Relaxed surfaces of HoAu3Ga7 (R-3c)

Miller indices refer to the conventional cell with roughly a = 8.0 Å, c = 21.0 Å. A slab's termination, or an adsorbate's site, needn't be the most stable one. Unless it was free, the lattice is the bulk crystal's, which may come from another functional.

A (10-11) slab (12 Au, 28 Ga and 4 Ho atoms), relaxed in r2SCAN+rVV10 with the first 16 atoms held:
44
Lattice="8.119 0 0 -4.0595 7.2488 0 0 0 28.8231" pbc="T T F"
Ga -0.88 2.802 12.207
Ga -2.441 5.074 12.383
Au 1.289 4.146 12.904
Ga 0.739 6.657 12.881
Ho 4.059 2.488 13.353
Au 6.83 0.829 13.803
Ga 3.321 5.567 13.826
Ga -1.619 7.15 14.324
Ga 0.88 2.173 14.499
Au -2.578 4.868 15.017
Ga 0 4.868 15.017
Ga 4.94 0.315 15.534
Ga 6.5 2.587 15.71
Au 2.771 1.659 16.231
Ga 3.321 4.169 16.208
Ho 0 0 16.68
Ga 2.364 4.838 7.946
Ga 3.753 2.646 8.548
Au 1.227 2.68 8.561
Ga 4.907 5.347 8.779
Ga 2.277 0.232 8.975
Ga -0.92 1.834 9.424
Au 2.636 6.602 9.654
Ga 4.648 0.742 10.101
Ho -0.071 4.945 10.141
Au 5.338 3.307 10.458
Ga 1.531 2.293 11.137
Ga 3.165 4.594 11.145
Ga -0.007 0.09 11.653
Au 2.637 0.093 11.702
Ga 0.755 3.116 17.121
Au 1.393 5.615 17.127
Ga -2.515 4.647 17.635
Ga -0.874 6.88 17.726
Ga 4.135 2.32 18.265
Au 6.749 2.392 18.419
Ga 5.564 0.217 19.151
Ga 3.027 5.431 19.333
Au -2.751 6.454 19.532
Ga 0.687 1.658 19.748
Ho 0.05 4.806 19.724
Au 2.711 3.104 20.282
Ga 5.246 3.876 20.34
Ga 3.321 0.571 20.482

A (10-11) slab (12 Au, 28 Ga and 4 Ho atoms), relaxed in r2SCAN+rVV10 with the first 17 atoms held:
44
Lattice="8.119 0 0 -4.0595 7.2488 0 0 0 28.1494" pbc="T T F"
Au 6.83 0.829 11.918
Ga 3.321 5.567 11.942
Ga -1.619 7.15 12.439
Ga 0.88 2.173 12.615
Au -2.578 4.868 13.133
Ga 0 4.868 13.133
Ga 4.94 0.315 13.65
Ga 6.5 2.587 13.826
Au 2.771 1.659 14.347
Ga 3.321 4.169 14.324
Ho 0 0 14.796
Au 1.289 5.59 15.245
Ga 0.739 3.08 15.268
Ga -2.441 4.662 15.766
Ga -0.88 6.934 15.942
Ga 4.059 2.381 16.459
Au 6.637 2.381 16.459
Ga -0.869 1.936 7.846
Au 2.355 6.714 7.988
Ga 4.355 0.956 8.129
Ho -0.046 4.918 8.5
Au 5.229 3.284 8.678
Ga 2.978 4.43 8.839
Ga 1.477 2.311 8.985
Ga 0.02 0.111 9.772
Au 2.638 0.151 9.793
Ga -2.619 5.171 10.413
Ga -0.98 2.962 10.548
Au 1.356 4.134 11.038
Ga 0.764 6.668 10.976
Ho 4.027 2.505 11.488
Ga 5.611 0.161 17.042
Ga 3.185 5.144 17.042
Ga 0.698 1.616 17.563
Au -2.751 6.394 17.762
Ho -0.036 4.738 18.07
Au 2.686 3.054 18.469
Ga 3.25 0.558 18.846
Ga 6.475 2.314 19.2
Ga 4.923 4.363 19.364
Au 1.51 7.162 19.605
Ga -4.023 7.206 19.948
Ga 0.837 2.391 20.232
Ga 2.464 4.93 20.177

A (11-20) slab (18 Au, 42 Ga and 6 Ho atoms), relaxed in r2SCAN+rVV10 with the first 25 atoms held:
66
Lattice="8.3081 0 0 0.374 11.6105 0 0 0 27.3256" pbc="T T F"
Au 0.094 2.903 11.537
Au 5.694 6.865 11.729
Au 3.175 10.551 11.729
Ga 3.235 6.24 12.138
Ga 5.634 11.176 12.138
Ga 1.653 8.554 12.28
Ga 7.216 8.861 12.28
Ho 0 0 13.018
Ga 4.248 2.903 13.018
Ho 0.187 5.805 13.018
Ga 4.435 8.708 13.018
Ga 1.466 2.749 13.757
Ga 7.029 3.056 13.757
Ga 3.048 0.434 13.898
Ga 5.447 5.371 13.898
Au 5.507 1.059 14.307
Au 2.988 4.746 14.307
Au 0.281 8.708 14.5
Ga 2.513 7.296 14.637
Ga 6.356 10.12 14.637
Ga 6.667 7.296 15.459
Ga 2.202 10.12 15.459
Au 4.435 8.708 15.596
Au 1.353 1.059 15.789
Au 7.142 4.746 15.789
Ga 7.16 0.62 7.974
Au 1.544 1.031 7.961
Ga 5.535 2.683 8.007
Ga 2.96 3.123 8.007
Au 6.951 4.774 7.961
Ga 1.335 5.185 7.974
Ga 0.094 2.903 8.885
Ho 4.176 0.114 9.171
Ho 4.319 5.691 9.171
Ga 0.281 8.708 9.154
Ga 5.704 8.599 9.532
Ga 3.165 8.816 9.532
Ga 7.324 6.509 9.688
Ga 1.545 10.906 9.688
Au 1.595 6.805 10.192
Au 7.274 10.611 10.192
Au 4.248 2.903 10.453
Ga 6.479 1.553 10.576
Ga 2.016 4.252 10.576
Ga 2.293 1.473 11.341
Ga 6.202 4.333 11.341
Ga 7.197 0.613 16.202
Ga 1.298 5.192 16.202
Ga 5.568 2.765 16.366
Ga 2.927 3.04 16.366
Ga 0.094 2.903 16.947
Ho 4.351 5.828 17.031
Ho 4.518 11.588 17.031
Ga 0.281 8.708 17.19
Ga 5.736 8.593 17.974
Ga 3.133 8.823 17.974
Ga 7.288 6.468 18.055
Ga 1.582 10.947 18.055
Au 1.652 6.776 18.177
Au 7.218 10.64 18.177
Au 4.248 2.903 18.642
Ga 6.344 1.387 18.987
Ga 2.152 1.503 18.957
Ga 6.344 4.302 18.957
Ga 2.151 4.418 18.987
Au 0.094 2.903 19.452

A (21-31) slab (24 Au, 56 Ga and 8 Ho atoms), relaxed in r2SCAN+rVV10 with the first 38 atoms held:
88
Lattice="8.3081 0 0 -3.5931 17.8826 0 0 0 25.5796" pbc="T T F"
Au 0.281 8.817 10.787
Ga 5.447 5.431 10.958
Au 1.727 12.968 11.142
Ga 2.513 7.473 11.241
Ga 3.249 15.038 11.225
Ho 0 0 11.32
Ga 7.029 3.144 11.346
Ga -2.314 14.739 11.295
Ga 1.466 2.845 11.416
Ga 2.202 10.41 11.4
Au 2.988 4.914 11.498
Ga -0.732 12.452 11.683
Au 4.435 9.066 11.854
Ga 6.667 7.659 12.041
Ga 0.468 15.056 11.979
Ga 3.048 0.623 12.079
Au 5.507 1.324 12.335
Ho 4.528 12.229 12.638
Au 7.142 5.251 12.941
Ga 1.293 5.952 13.198
Ga 2.389 16.798 13.235
Ga 0.281 9.402 13.297
Au 4.622 15.392 13.422
Ga 1.48 12.006 13.594
Au 1.353 1.661 13.778
Ga 5.62 3.431 13.93
Ga 2.875 3.73 13.861
Ga -1.454 14.048 13.876
Ho 4.341 6.575 13.956
Ga 3.062 9.719 13.982
Ga -1.765 16.985 14.036
Ga 5.807 9.42 14.051
Au -0.979 11.49 14.134
Ga 7.202 1.145 14.318
Au 0.468 15.641 14.49
Ga 0.094 3.748 14.615
Ga -0.919 7.198 14.715
Ga 2.7 14.235 14.677
Ga 5.654 10.603 7.899
Au 3.053 10.065 7.988
Ga 4.542 14.341 8.214
Au 4.31 2.311 8.307
Ga 6.343 3.899 8.347
Ga -2.422 16.614 8.311
Ga 1.423 8.211 8.416
Ga -1.119 8.543 8.393
Ga 6.499 1.064 8.64
Ga 2.294 3.886 8.617
Au 5.864 6.357 8.627
Ga 1.752 14.271 8.643
Ga -0.808 14.495 8.636
Ga 3.098 6.264 8.802
Ho 0.332 11.259 8.921
Au 3.371 16.451 8.989
Ga 2.219 1.034 9.081
Au 0.123 2.634 9.201
Ga 3.339 12.201 9.219
Ga 4.553 8.445 9.289
Au -2.42 12.645 9.617
Ho 0.166 5.749 10.037
Au -0.86 16.606 10.376
Ga -1.956 10.235 10.65
Ga 1.577 17.293 10.568
Ga 4.301 2.885 10.767
Au 1.607 7.837 14.952
Ho 4.179 0.856 15.238
Au 3.116 11.847 15.645
Ga 4.493 16.03 15.988
Au 4.251 4.038 16.068
Ga 5.694 12.26 16.053
Ho 0.397 13.224 16.365
Ga 1.222 0.372 16.455
Ga 1.997 2.789 16.525
Ga 2.333 5.652 16.529
Au 5.728 8.064 16.475
Au 6.788 0.25 16.658
Ga 6.453 2.765 16.67
Ga 1.577 10.002 16.673
Ga -1.012 10.268 16.695
Ga -0.711 16.276 16.843
Ga 6.052 5.59 16.942
Ga 4.434 10.135 16.949
Ga 1.847 15.966 16.89
Au 0.07 4.518 17.038
Au -2.317 14.401 17.29
Ga 3.169 7.896 17.401
Ga 3.393 13.887 17.405
Ho 0.207 7.457 17.504

A (11-23) slab (18 Au, 42 Ga and 6 Ho atoms), relaxed in r2SCAN+rVV10 with the first 24 atoms held:
66
Lattice="8.3081 0 0 3.9671 13.4913 0 0 0 25.5254" pbc="T T F"
Ga 10.323 7.676 10.868
Ho 8.495 4.831 11.164
Ga 6.667 1.986 11.459
Ga 9.774 12.808 11.581
Ga 2.513 2.728 11.813
Ga 3.235 5.439 11.934
Ga 7.029 12.676 11.858
Ga 4.248 13.409 12.037
Au 7.142 10.115 12.509
Au 4.435 1.255 12.675
Au 5.694 5.539 12.675
Ga 7.389 7.514 12.924
Ho 4.341 8.495 12.91
Ga 9.601 9.477 12.897
Au 8.589 2.244 13.146
Au 11.296 11.452 13.146
Au 9.848 6.876 13.312
Ga 4.435 3.582 13.784
Ga 5.447 11.552 13.886
Ga 2.202 0.771 14.008
Ga 1.653 4.315 13.963
Ga 7.216 4.183 14.24
Ga 6.356 1.513 14.362
Ho 8.495 12.16 14.657
Ho 4.173 11.041 8.119
Ga 6.46 9.068 8.239
Ga 10.218 9.089 8.234
Ga 7.007 5.324 8.319
Ga 4.563 5.958 8.362
Ga 7.211 11.626 8.448
Ga 2.033 6.029 8.574
Ga 1.404 2.075 9.056
Au 7.319 2.857 9.066
Au 8.327 7.433 9.061
Au 9.68 11.757 9.143
Ga 7.392 0.258 9.252
Au 4.222 8.306 9.537
Ho 4.332 1.073 9.621
Au 3.037 3.931 9.636
Au 5.542 13.097 9.757
Ga 8.306 9.789 10.233
Ga 5.477 4.177 10.367
Ga 6.159 6.927 10.482
Ga 5.556 10.449 10.57
Ga 11.194 10.327 10.778
Ga 6.672 9.262 14.926
Ga 5.678 6.597 15.09
Ga 10.796 10.077 15.327
Ga 3.106 6.49 15.372
Ga 8.663 7.28 15.54
Ga 11.524 12.804 15.472
Au 3.128 3.869 16.047
Ho 8.677 2.414 16.206
Au 4.445 8.715 16.201
Au 5.665 13.047 16.183
Ga 5.603 3.301 16.585
Au 7.328 5.248 16.608
Au 8.619 9.639 16.683
Au 5.706 0.657 16.752
Ga 3.306 1.422 16.806
Ga 9.784 5.376 17.294
Ga 6.518 10.848 17.255
Ga 6.694 7.754 17.467
Ga 10.543 8 17.542
Ga 4.044 11.031 17.501
Ga 9.93 11.687 17.528

A (10-10) slab (30 Au, 70 Ga and 10 Ho atoms), relaxed in r2SCAN+rVV10:
110
Lattice="8.119 0 0 0 20.5785 0 0 0 26.6805" pbc="T T F"
Ga 5.734 2.605 8.161
Ga 2.385 12.894 8.161
Ga 8.084 1.658 8.396
Ga 1.377 4.03 8.399
Ga 5.152 7.652 8.407
Ga 0.035 11.947 8.396
Ga 6.742 14.32 8.399
Ga 2.967 17.941 8.407
Ga 6.655 9.678 8.46
Ga 1.464 19.968 8.46
Au 5.365 5.078 8.638
Au 2.754 15.368 8.638
Au 2.535 1.794 8.817
Ga 2.946 5.891 8.795
Au 5.584 12.083 8.817
Ga 5.173 16.18 8.795
Ho 0.047 6.813 8.945
Ho 8.072 17.102 8.945
Au 2.721 8.398 8.952
Au 5.398 18.687 8.952
Ga 4.714 0.548 9.461
Ga 3.405 10.837 9.461
Ga 0.74 9.687 9.83
Ga 7.379 19.976 9.83
Ga 7.372 4.12 9.973
Ga 0.747 14.41 9.973
Au 6.893 1.725 10.86
Ho 4.063 3.429 10.926
Ga 5.784 6.203 10.945
Au 1.226 12.014 10.86
Ho 4.056 13.718 10.926
Ga 2.335 16.492 10.945
Ga 2.446 0.615 11.129
Au 1.464 5.148 11.072
Ga 4.189 8.55 11.065
Au 6.775 8.614 11.09
Ga 5.673 10.904 11.129
Au 6.655 15.437 11.072
Ga 3.93 18.839 11.065
Au 1.344 18.903 11.09
Ga 0.886 7.539 11.848
Ga 7.233 17.828 11.848
Ga 0.977 2.803 11.947
Ga 7.142 13.092 11.947
Ga 4.984 0.654 12.291
Ga 3.446 6.203 12.324
Ga 3.135 10.944 12.291
Ga 4.673 16.492 12.324
Ga 6.605 2.802 13.188
Au 2.826 8.568 13.245
Ga 1.514 13.091 13.188
Au 5.293 18.857 13.245
Ho 0 0 13.34
Ga 0.141 5.145 13.34
Au 5.606 5.145 13.34
Ho 0 10.289 13.34
Au 2.513 15.434 13.34
Ga 7.978 15.434 13.34
Au 2.826 1.721 13.435
Au 5.293 12.011 13.435
Ga 6.605 7.487 13.492
Ga 1.514 17.776 13.492
Ga 3.446 4.086 14.356
Ga 4.984 9.635 14.39
Ga 4.673 14.376 14.356
Ga 3.135 19.924 14.39
Ga 0.977 7.486 14.734
Ga 7.142 17.776 14.734
Ga 0.886 2.751 14.833
Ga 7.233 13.04 14.833
Ga 4.189 1.739 15.615
Au 6.775 1.676 15.59
Au 1.464 5.141 15.608
Ga 2.446 9.674 15.551
Au 1.344 11.965 15.59
Ga 3.93 12.028 15.615
Au 6.655 15.431 15.608
Ga 5.673 19.963 15.551
Ga 5.784 4.087 15.735
Ga 2.335 14.376 15.735
Ho 4.063 6.86 15.754
Au 6.893 8.564 15.821
Ho 4.056 17.15 15.754
Au 1.226 18.854 15.821
Ga 7.372 6.169 16.708
Ga 0.747 16.458 16.708
Ga 0.74 0.603 16.85
Ga 7.379 10.892 16.85
Ga 4.714 9.741 17.219
Ga 3.405 20.03 17.219
Au 2.721 1.891 17.729
Ho 0.047 3.476 17.736
Au 5.398 12.181 17.729
Ho 8.072 13.765 17.736
Ga 2.946 4.398 17.886
Au 2.535 8.496 17.864
Ga 5.173 14.687 17.886
Au 5.584 18.785 17.864
Au 5.365 5.211 18.042
Au 2.754 15.5 18.042
Ga 6.655 0.611 18.221
Ga 1.464 10.9 18.221
Ga 5.152 2.637 18.274
Ga 1.377 6.259 18.281
Ga 8.084 8.632 18.285
Ga 2.967 12.926 18.274
Ga 6.742 16.548 18.281
Ga 0.035 18.921 18.285
Ga 5.734 7.685 18.52
Ga 2.385 17.974 18.52

A (10-14) slab (18 Au, 42 Ga and 6 Ho atoms), relaxed in r2SCAN+rVV10:
66
Lattice="8.119 0 0 0 11.6165 0 0 0 27.3941" pbc="T T F"
Ga 0.561 3.591 7.97
Ga 7.558 9.4 7.97
Ga 5.18 5.257 8.111
Ga 2.939 11.065 8.111
Ga 2.608 5.065 8.201
Ga 5.511 10.873 8.201
Au 2.312 1.865 8.375
Au 5.807 7.673 8.375
Au 6.665 3.558 9.484
Au 1.454 9.366 9.484
Ho 0.003 0.6 9.622
Ga 4.093 3.276 9.581
Ho 8.116 6.408 9.622
Ga 4.026 9.085 9.581
Ga 3.238 0.863 10.635
Ga 4.881 6.672 10.635
Ga 0.715 3.575 10.927
Au 2.762 5.219 10.874
Ga 7.404 9.383 10.927
Au 5.357 11.028 10.874
Ga 5.717 1.965 11.355
Ga 2.402 7.773 11.355
Ga 6.539 4.797 11.868
Ga 1.58 10.605 11.868
Ga 3.359 3.165 12.297
Ga 4.76 8.973 12.297
Au 1.325 1.516 12.354
Au 6.794 7.324 12.354
Ga 7.22 0.021 12.605
Ga 0.899 5.83 12.605
Ho 4.059 0.401 13.697
Ga 0.03 3.305 13.697
Au 5.547 3.305 13.697
Ho 4.059 6.209 13.697
Au 2.572 9.114 13.697
Ga 8.089 9.114 13.697
Ga 0.899 0.781 14.789
Ga 7.22 6.589 14.789
Au 1.325 5.095 15.04
Au 6.794 10.903 15.04
Ga 3.359 3.446 15.097
Ga 4.76 9.254 15.097
Ga 6.539 1.814 15.526
Ga 1.58 7.622 15.526
Ga 5.717 4.646 16.039
Ga 2.402 10.454 16.039
Au 2.762 1.391 16.52
Ga 0.715 3.036 16.467
Au 5.357 7.2 16.52
Ga 7.404 8.844 16.467
Ga 3.238 5.747 16.759
Ga 4.881 11.556 16.759
Ho 8.116 0.203 17.772
Ga 4.093 3.334 17.813
Ho 0.003 6.011 17.772
Ga 4.026 9.143 17.813
Au 6.665 3.053 17.91
Au 1.454 8.861 17.91
Au 2.312 4.746 19.019
Au 5.807 10.554 19.019
Ga 2.608 1.546 19.193
Ga 5.511 7.354 19.193
Ga 5.18 1.354 19.283
Ga 2.939 7.162 19.283
Ga 0.561 3.019 19.424
Ga 7.558 8.828 19.424

A (01-12) slab (12 Au, 28 Ga and 4 Ho atoms), relaxed in r2SCAN+rVV10 with the first 18 atoms held:
44
Lattice="8.119 0 0 0 8.3081 0 0 0 26.5194" pbc="T T F"
Ga 7.38 1.653 11.479
Ga 4.798 5.807 11.479
Au 1.482 0.281 11.632
Ga 4.059 0.281 11.632
Ga 0 4.435 11.632
Au 2.578 4.435 11.632
Ga 4.798 3.062 11.786
Ga 7.38 7.216 11.786
Ga 2.441 2.202 13.044
Ga 1.619 6.356 13.044
Au 6.83 3.175 13.475
Au 5.348 7.329 13.475
Ga 4.94 1.48 14.1
Ga 7.239 5.634 14.1
Ho 0 0.374 14.535
Ho 4.059 4.528 14.535
Ga 0.88 3.422 14.969
Ga 3.179 7.576 14.969
Au 1.578 3.215 7.876
Au 2.482 7.369 7.876
Ga 3.354 1.408 8.072
Ga 0.706 5.562 8.072
Ho 8.064 0.151 8.981
Ga 7.237 3.271 9.038
Ho 4.114 4.305 8.981
Ga 4.941 7.425 9.038
Au 5.392 1.574 9.694
Au 6.787 5.728 9.694
Ga 1.546 2.51 10.297
Ga 2.514 6.664 10.297
Au 2.733 1.7 15.544
Au 1.327 5.854 15.544
Ga 6.481 2.725 16.053
Ga 5.697 6.879 16.053
Au 6.973 0.46 17.375
Ga 0.802 2.167 17.444
Au 5.206 4.614 17.375
Ga 3.258 6.321 17.444
Ga 4.17 0.46 17.499
Ga 8.009 4.614 17.499
Ga 3.267 2.937 17.797
Ga 0.792 7.091 17.797
Ga 5.735 2.365 18.78
Ga 6.444 6.519 18.78

A (20-25) slab (24 Au, 56 Ga and 8 Ho atoms), relaxed in r2SCAN+rVV10 with the first 39 atoms held:
88
Lattice="8.119 0 0 -4.0595 18.0427 0 0 0 27.6676" pbc="T T F"
Ga 1.619 0.125 11.68
Au 1.482 10.65 11.829
Ga 4.059 10.65 11.829
Ga 0.739 16.513 11.801
Ga 0.739 4.787 11.857
Ga 5.678 3.132 11.978
Au 2.771 6.447 12.19
Ga 4.94 7.954 12.342
Ho 0 13.476 12.497
Ga 7.239 0.955 12.652
Au 1.289 2.462 12.805
Ga 6.5 5.777 13.016
Ga 3.321 4.122 13.137
Ga -0.739 10.439 13.194
Au -1.482 16.302 13.166
Ga 4.059 16.302 13.166
Ga 2.441 8.785 13.315
Au 5.348 12.1 13.526
Ga 3.179 13.606 13.679
Ho 4.059 1.086 13.834
Ga 0.88 6.608 13.989
Au -1.289 8.114 14.141
Ga 1.619 11.429 14.353
Ga 0 3.912 14.502
Au 5.541 3.912 14.502
Ga 4.798 9.775 14.474
Ga 0.739 16.092 14.53
Ga -2.441 14.437 14.651
Au 2.771 17.752 14.863
Ga 0.88 1.216 15.015
Ho 4.059 6.738 15.17
Ga -0.88 12.26 15.326
Au 1.289 13.767 15.478
Ga -1.619 17.082 15.689
Ga 0 9.564 15.839
Au 2.578 9.564 15.839
Ga 3.321 15.427 15.81
Ga 3.321 3.701 15.867
Ga 6.5 2.047 15.988
Ga 3.148 1.298 8.26
Ga 5.305 2.816 8.923
Au 2.483 3.611 8.974
Ga 0.785 5.421 9.099
Ga 0.169 17.063 9.072
Au -2.493 17.571 9.224
Ga 4.912 11.65 9.419
Ga 5.276 6.985 9.485
Ga 1.003 14.699 9.505
Ga 2.703 7.069 9.573
Au -1.053 13.113 9.738
Ho 0.051 2.211 9.976
Ga -0.345 10.721 10.05
Au 5.641 9.318 10.245
Au 6.689 4.957 10.331
Ga 2.56 12.521 10.301
Ga 3.326 17.121 10.261
Ga 4.054 4.895 10.535
Ga -1.581 15.54 10.577
Au 5.414 0.73 10.71
Ga 3.267 2.17 11.045
Ho -0.04 7.791 11.196
Ga 4.974 13.567 11.373
Au 2.726 14.885 11.477
Au 1.361 5.342 16.173
Ga -0.958 6.681 16.196
Ho 4.097 12.403 16.447
Ga 4.904 0.017 16.628
Au 2.749 1.408 16.898
Ga 5.557 4.692 17.102
Ga -0.003 15.322 17.141
Au -2.636 15.226 17.313
Ga 0.835 3.038 17.359
Ga 1.601 7.758 17.445
Au -1.603 10.822 17.418
Ga 4.381 9.416 17.618
Ho 4.016 18.023 17.707
Au 5.149 7.053 18.05
Ga -1.216 13.182 18.133
Ga 1.364 13.185 18.11
Ga 3.05 5.523 18.309
Ga -0.837 8.533 18.329
Au 6.717 2.857 18.475
Ga 3.937 3.032 18.593
Ga 3.265 14.842 18.557
Ho -0.116 5.624 18.738
Au 1.523 16.622 18.727
Ga -1.159 17.394 18.72
Ga 5.346 0.956 19.417

A (02-21) slab (18 Au, 42 Ga and 6 Ho atoms), relaxed in r2SCAN+rVV10 with the first 29 atoms held:
66
Lattice="8.119 0 0 -4.0595 13.9177 0 0 0 26.438" pbc="T T F"
Ga 0 5.071 11.125
Au 5.541 5.071 11.125
Ga 3.179 10.967 11.135
Ga -0.88 13.093 11.115
Ga -1.619 7.407 11.607
Au 2.771 8.471 11.593
Ga 3.321 3.888 11.837
Ho 0 10.142 11.992
Ga 0.739 2.479 12.146
Au -2.771 11.814 12.39
Ga 1.619 12.878 12.376
Ga 4.94 9.318 12.848
Ga 4.059 1.296 12.858
Au 6.637 1.296 12.858
Ga 0.88 7.191 12.868
Ga 5.678 3.631 13.34
Au 1.289 4.695 13.326
Ga 0.739 0.112 13.57
Ho 4.059 6.367 13.724
Ga -0.739 12.621 13.879
Au -1.289 8.038 14.123
Ga 2.441 9.103 14.109
Ga 3.179 3.416 14.601
Ga -0.88 5.543 14.58
Au 1.482 11.438 14.591
Ga 4.059 11.438 14.591
Au 2.771 0.92 15.058
Ga 2.441 13.773 15.072
Ga -0.739 10.255 15.303
Ga -1.073 4.603 8.338
Au 6.6 1.982 8.388
Ga -1.8 13.813 8.489
Ga 4.68 0.413 8.698
Ga 5.612 6.688 8.806
Ga 1.019 2.517 8.858
Ho 4.075 3.599 8.877
Au 1.434 5.08 8.998
Ga 1.659 9.776 8.986
Ga 4.079 8.914 9.197
Au -1.404 9.032 9.581
Ga -2.511 11.335 9.709
Au 1.238 12.153 9.85
Ga 0.727 7.492 9.99
Ga 3.372 6.345 10.166
Ho 3.923 13.883 10.341
Au 2.723 1.657 10.657
Ga 6.626 2.787 10.755
Ho 0.079 2.555 15.409
Ga 4.831 8.893 15.711
Au 5.434 4.197 15.839
Ga 1.591 5.365 15.847
Au 2.623 7.692 16.226
Ga 4.895 1.75 16.43
Ga -0.048 7.685 16.482
Au -2.63 11.233 16.684
Ga 1.427 9.925 16.91
Ho 0.032 12.811 16.939
Ga 4.041 5.902 17.179
Ga -2.821 13.695 17.201
Ga -0.735 5.411 17.395
Ga 3.071 11.895 17.412
Au 6.96 0.597 17.491
Au 1.343 3.663 17.789
Ga 2.787 1.531 17.96
Ga 6.638 3.057 18.295
Ga 4.131 3.75 18.475

A (11-23) slab (36 Au, 84 Ga and 12 Ho atoms), relaxed in r2SCAN+rVV10:
132
Lattice="14.0625 0 0 -4.6875 15.9414 0 0 0 25.8207" pbc="T T F"
Ho 9.411 7.05 8.113
Ga 8.158 4.287 8.231
Ga 4.741 2.751 8.272
Ga 4.67 5.268 8.295
Ga 6.939 8.728 8.264
Ga 2.402 10.696 8.286
Ga 5.807 12.307 8.263
Ga 2.39 13.214 8.297
Ga 9.46 0.714 8.361
Ga 10.815 4.295 8.388
Ga 8.491 12.261 8.535
Ga 3.991 7.665 8.591
Ga 1.786 15.617 8.607
Au 2.465 1.745 9.037
Ga 0.017 7.202 9.045
Au 0.127 9.72 9.046
Ga -2.333 15.177 8.986
Au 7.095 2.064 9.082
Au 4.779 9.988 9.073
Ga -0.061 0.914 9.205
Au 11.67 2.059 9.249
Ga -2.354 8.905 9.212
Au 9.305 9.911 9.18
Au 6.83 6.249 9.501
Ho -2.469 12.09 9.638
Au 4.477 14.224 9.624
Ho -0.095 4.096 9.669
Au 2.222 6.175 9.673
Au 11.772 6.303 9.697
Au -0.108 14.182 9.651
Au 9.44 14.299 9.72
Ga 9.353 2.77 10.283
Ga 3.172 3.9 10.326
Ga 7.022 10.706 10.322
Ga 0.854 11.898 10.301
Ga 3.707 11.945 10.447
Ga 6.016 4.038 10.471
Ga 6.94 13.502 10.478
Ga 9.251 5.524 10.58
Ga 10.893 0.048 10.746
Ga 8.052 0.323 10.85
Ga 8.429 8.046 10.822
Ga 5.664 8.184 10.843
Ho 4.712 1.195 11.112
Ho 2.382 9.16 11.149
Ga 1.434 2.112 11.431
Ga -0.935 10.122 11.413
Ga 12.771 2.112 11.643
Ga 10.362 10.131 11.595
Ga 11.779 4.786 11.822
Ga 1.498 14.388 11.804
Ga 1.015 6.29 11.915
Ga 3.782 6.384 11.877
Ga 11.753 7.675 11.9
Ga 9.395 12.802 11.861
Ga -1.32 14.27 11.891
Ga 9.423 15.627 11.941
Au 9.38 3.952 12.598
Au 4.527 4.066 12.621
Au 7.025 11.939 12.602
Au 2.207 12.077 12.607
Au -2.292 12.026 12.716
Au 0.073 4.04 12.769
Ga 9.493 1.419 12.936
Ga 6.919 3.01 12.887
Ho 7.031 6.203 12.91
Ga 7.144 9.395 12.934
Ga 4.569 10.986 12.884
Ho 4.687 14.173 12.91
Au 2.292 0.379 13.105
Au -0.073 8.365 13.052
Au 11.855 0.328 13.213
Au 7.037 0.466 13.218
Au 9.535 8.339 13.199
Au 4.683 8.453 13.222
Ga 2.31 4.73 13.921
Ga 10.281 6.021 13.944
Ga -1.015 6.115 13.906
Ga -0.048 12.72 13.879
Ga -3.367 14.076 13.93
Ga 2.283 7.619 13.999
Ga 7.877 13.958 14.017
Ga -0.02 15.544 13.96
Ga 3.701 2.274 14.226
Ga 1.292 10.294 14.177
Ga 0.935 2.283 14.408
Ga -1.434 10.293 14.389
Ho 11.681 3.245 14.671
Ho 9.351 11.21 14.709
Ga 8.399 4.221 14.978
Ga 5.634 4.359 14.999
Ga 6.011 12.082 14.971
Ga 3.169 12.357 15.075
Ga 4.811 6.881 15.241
Ga 8.046 8.367 15.35
Ga 2.435 14.844 15.342
Ga 10.356 0.46 15.374
Ga 13.208 0.507 15.52
Ga 7.041 1.699 15.499
Ga 10.89 8.505 15.495
Ga 4.709 9.635 15.538
Au 2.291 6.102 16.123
Au 11.84 6.23 16.148
Au -0.065 14.047 16.101
Ho 2.469 0.315 16.182
Ho 0.095 8.309 16.152
Au 4.898 14.123 16.197
Au 9.483 14.164 16.17
Au 7.233 6.156 16.319
Au 4.758 2.494 16.641
Ga 2.354 3.501 16.609
Au 2.392 10.346 16.572
Ga 0.061 11.491 16.616
Au 9.283 2.417 16.747
Au 6.968 10.341 16.739
Au -0.127 2.686 16.774
Ga -0.017 5.203 16.775
Au -2.465 10.66 16.784
Ga -2.354 13.17 16.835
Ga 10.072 4.74 17.229
Ga 7.589 12.73 17.214
Ga 5.572 0.144 17.286
Ga 3.248 8.11 17.433
Ga 11.661 1.709 17.535
Ga 9.393 7.137 17.526
Ga 9.321 9.655 17.549
Ga 4.603 11.691 17.459
Ga 6.985 15.132 17.524
Ga 8.256 0.098 17.558
Ga 7.123 3.677 17.557
Ga 5.904 8.118 17.589
Ho 4.651 5.355 17.708
